Relaxed point defects in NdCuGe (I41md)

Each is one defect in a periodic cell, named by the atoms that it adds and removes. Nearby atoms may have rearranged, and its site needn't be the most stable one. Unless it was free, the lattice is the bulk crystal's, which may come from another functional.

One Nd vacancy (Cu18Ge18Nd17, net moment 1.3 μB), relaxed in r2SCAN:
53
Lattice="6.2443 6.2443 7.2368 6.2443 -6.2443 7.2368 24.9773 0 14.4737" pbc="T T T"
Cu 2.055 0 2.35
Nd 4.139 -2.082 3.627
Nd 4.139 2.082 3.627
Ge 6.244 0 4.811
Cu 8.332 0 5.997
Ge 8.362 -4.137 8.444
Ge 8.325 0 8.432
Ge 12.489 0 8.449
Ge 8.362 4.137 8.444
Cu 8.342 -2.069 9.63
Cu 12.489 -2.086 9.64
Cu 8.342 2.069 9.63
Cu 12.489 2.086 9.64
Nd 10.417 0 10.871
Nd 14.56 0 10.871
Ge 12.489 -2.147 12.064
Ge 16.661 -2.056 12.06
Ge 12.489 2.147 12.064
Ge 16.661 2.056 12.06
Cu 14.558 -2.108 13.259
Cu 18.733 -2.086 13.257
Cu 14.558 2.108 13.259
Cu 18.733 2.086 13.257
Nd 16.671 -4.167 14.475
Nd 20.795 -4.167 14.475
Nd 16.608 0 14.481
Nd 20.858 0 14.481
Nd 16.671 4.167 14.475
Nd 20.795 4.167 14.475
Ge 18.733 -2.064 15.686
Ge 22.859 -2.107 15.68
Ge 18.733 2.064 15.686
Ge 22.859 2.107 15.68
Cu 22.922 0 16.824
Cu 22.88 -4.175 16.867
Cu 18.733 0 16.864
Cu 22.88 4.175 16.867
Nd 20.838 -2.082 18.101
Nd 24.977 -2.095 18.101
Nd 20.838 2.082 18.101
Nd 24.977 2.095 18.101
Ge 27.049 -4.188 19.297
Ge 22.908 0 19.285
Ge 27.047 0 19.285
Ge 27.049 4.188 19.297
Cu 29.153 -4.136 20.495
Cu 24.977 0 20.49
Cu 29.134 0 20.471
Cu 29.153 4.136 20.495
Nd 31.222 -2.12 21.723
Nd 31.222 2.12 21.723
Ge 29.141 0 22.905
Nd 31.222 0 25.326

One Cu vacancy (Cu17Ge18Nd18, net moment 3 μB), relaxed in r2SCAN:
53
Lattice="6.2443 6.2443 7.2368 6.2443 -6.2443 7.2368 24.9773 0 14.4737" pbc="T T T"
Cu 2.124 0 2.374
Ge 6.244 0 4.832
Cu 8.327 0 6.008
Nd 10.418 -2.035 7.231
Nd 10.418 2.035 7.231
Ge 8.328 -4.152 8.439
Ge 8.328 4.152 8.439
Ge 8.323 0 8.45
Ge 12.489 0 8.477
Cu 8.329 -2.084 9.634
Cu 12.489 -2.085 9.646
Cu 8.329 2.084 9.634
Cu 12.489 2.085 9.646
Nd 10.414 -4.161 10.857
Nd 14.564 -4.161 10.857
Nd 10.405 0 10.883
Nd 14.572 0 10.883
Nd 18.733 0 10.859
Nd 10.414 4.161 10.857
Nd 14.564 4.161 10.857
Ge 12.489 -2.087 12.074
Ge 16.664 -2.091 12.062
Ge 12.489 2.087 12.074
Ge 16.664 2.091 12.062
Cu 18.733 -2.12 13.249
Cu 18.733 2.12 13.249
Cu 14.577 -2.091 13.25
Cu 14.577 2.091 13.25
Nd 16.647 0 14.484
Nd 20.819 0 14.484
Nd 24.977 0 14.482
Ge 18.733 -2.092 15.669
Ge 22.894 -2.092 15.675
Ge 18.733 2.092 15.669
Ge 22.894 2.092 15.675
Cu 22.854 0 16.847
Cu 22.892 -4.161 16.87
Cu 18.733 0 16.854
Cu 22.892 4.161 16.87
Nd 24.977 -2.03 18.117
Nd 24.977 2.03 18.117
Ge 27.047 -4.153 19.299
Ge 22.864 0 19.259
Ge 27.09 0 19.259
Ge 27.047 4.153 19.299
Cu 29.133 -4.154 20.487
Cu 29.139 0 20.482
Cu 29.133 4.154 20.487
Nd 31.222 -2.073 21.729
Nd 27.048 -2.035 21.705
Nd 27.048 2.035 21.705
Nd 31.222 2.073 21.729
Ge 29.143 0 22.924

One Ge vacancy (Cu18Ge17Nd18, net moment 4.5 μB), relaxed in r2SCAN:
53
Lattice="6.2443 6.2443 7.2368 6.2443 -6.2443 7.2368 24.9773 0 14.4737" pbc="T T T"
Nd 4.158 -2.079 3.633
Nd 4.158 2.079 3.633
Ge 6.244 0 4.823
Cu 8.317 0 6.019
Nd 6.244 -2.082 7.23
Nd 6.244 2.082 7.23
Ge 8.318 -4.164 8.444
Ge 8.382 0 8.438
Ge 8.318 4.164 8.444
Cu 8.357 -2.077 9.628
Cu 12.489 -2.095 9.632
Cu 8.357 2.077 9.628
Cu 12.489 2.095 9.632
Nd 14.575 -4.166 10.87
Nd 10.417 0 10.874
Nd 14.56 0 10.874
Nd 14.575 4.166 10.87
Ge 16.647 -2.071 12.054
Ge 12.489 -2.05 12.053
Ge 12.489 2.05 12.053
Ge 16.647 2.071 12.054
Cu 18.733 -2.063 13.236
Cu 18.733 2.063 13.236
Cu 14.572 -2.067 13.257
Cu 14.572 2.067 13.257
Nd 16.659 -4.134 14.467
Nd 20.807 -4.134 14.467
Nd 16.639 0 14.482
Nd 20.827 0 14.482
Nd 24.977 0 14.486
Nd 16.659 4.134 14.467
Nd 20.807 4.134 14.467
Ge 18.733 -2.083 15.651
Ge 22.904 -2.08 15.681
Ge 18.733 2.083 15.651
Ge 22.904 2.08 15.681
Cu 22.864 -4.168 16.865
Cu 18.733 0 16.869
Cu 22.913 0 16.896
Cu 27.041 0 16.896
Cu 22.864 4.168 16.865
Nd 24.977 -2.104 18.096
Nd 24.977 2.104 18.096
Ge 27.063 -4.173 19.291
Ge 22.89 0 19.329
Ge 27.065 0 19.329
Ge 27.063 4.173 19.291
Cu 29.139 -4.178 20.494
Cu 24.977 0 20.471
Cu 29.149 0 20.492
Cu 29.139 4.178 20.494
Ge 29.084 0 22.912
Nd 31.222 0 25.327
